Relaxed crystal structures

Na3PO3S (R3c), relaxed in r2SCAN:
{"group": "R3c", "cell": {"a": 8.387, "c": 11.723}, "sites": [["Na", "18b", 0.0032, 0.3151, 0], ["P", "6a", 0, 0, 0.2862], ["O", "18b", 0.0034, 0.1764, 0.8254], ["S", "6a", 0, 0, 0.1076]]}

Sr2Cd(PO4)2 (R-3m), relaxed in r2SCAN:
{"group": "R-3m", "cell": {"a": 5.351, "c": 19.316}, "sites": [["Cd", "3a", 0, 0, 0], ["Sr", "6c", 0, 0, 0.2038], ["P", "6c", 0, 0, 0.4014], ["O", "6c", 0, 0, 0.3234], ["O", "18h", -0.1579, 0.1579, 0.4289]]}

Ba2Cd(PO4)2 (R-3m), relaxed in r2SCAN:
{"group": "R-3m", "cell": {"a": 5.482, "c": 20.411}, "sites": [["Cd", "3a", 0, 0, 0], ["Ba", "6c", 0, 0, 0.2049], ["P", "6c", 0, 0, 0.3974], ["O", "6c", 0, 0, 0.3237], ["O", "18h", -0.1545, 0.1545, 0.4235]]}

ScIn(PO4)2 (I-4m2), relaxed in r2SCAN:
{"group": "I-4m2", "cell": {"a": 6.642, "c": 5.848}, "sites": [["In", "2a", 0, 0, 0], ["Sc", "2c", 0, 0.5, 0.25], ["P", "2b", 0, 0, 0.5], ["P", "2d", 0, 0.5, 0.75], ["O", "8i", 0, 0.1811, 0.3348], ["O", "8i", 0, 0.323, 0.9197]]}

InPO4 (I41/amd), relaxed in r2SCAN:
{"group": "I4_1/amd", "origin": 2, "cell": {"a": 6.689, "c": 5.903}, "sites": [["In", "4a", 0, 0.75, 0.125], ["P", "4b", 0, 0.25, 0.375], ["O", "16h", 0, 0.072, 0.2087]]}

Sr2Cd(PO4)2 (R3), relaxed in r2SCAN:
{"group": "R3", "cell": {"a": 5.306, "c": 19.715}, "sites": [["Sr", "3a", 0, 0, 0], ["Cd", "3a", 0, 0, 0.2073], ["Sr", "3a", 0, 0, 0.7947], ["P", "3a", 0, 0, 0.4066], ["P", "3a", 0, 0, 0.5914], ["O", "3a", 0, 0, 0.3289], ["O", "3a", 0, 0, 0.6687], ["O", "9b", -0.1401, 0.1763, 0.4331], ["O", "9b", 0.0717, -0.2331, 0.5648]]}

KSrPO4 (Pnma), relaxed in r2SCAN:
{"group": "Pnma", "cell": {"a": 7.348, "b": 5.548, "c": 9.634}, "sites": [["K", "4c", 0.657, 0.25, 0.4151], ["Sr", "4c", 0.9967, 0.25, 0.6964], ["P", "4c", 0.2278, 0.25, 0.4173], ["O", "4c", 0.0184, 0.25, 0.4237], ["O", "4c", 0.3059, 0.25, 0.5669], ["O", "8d", 0.2928, 0.0214, 0.3401]]}
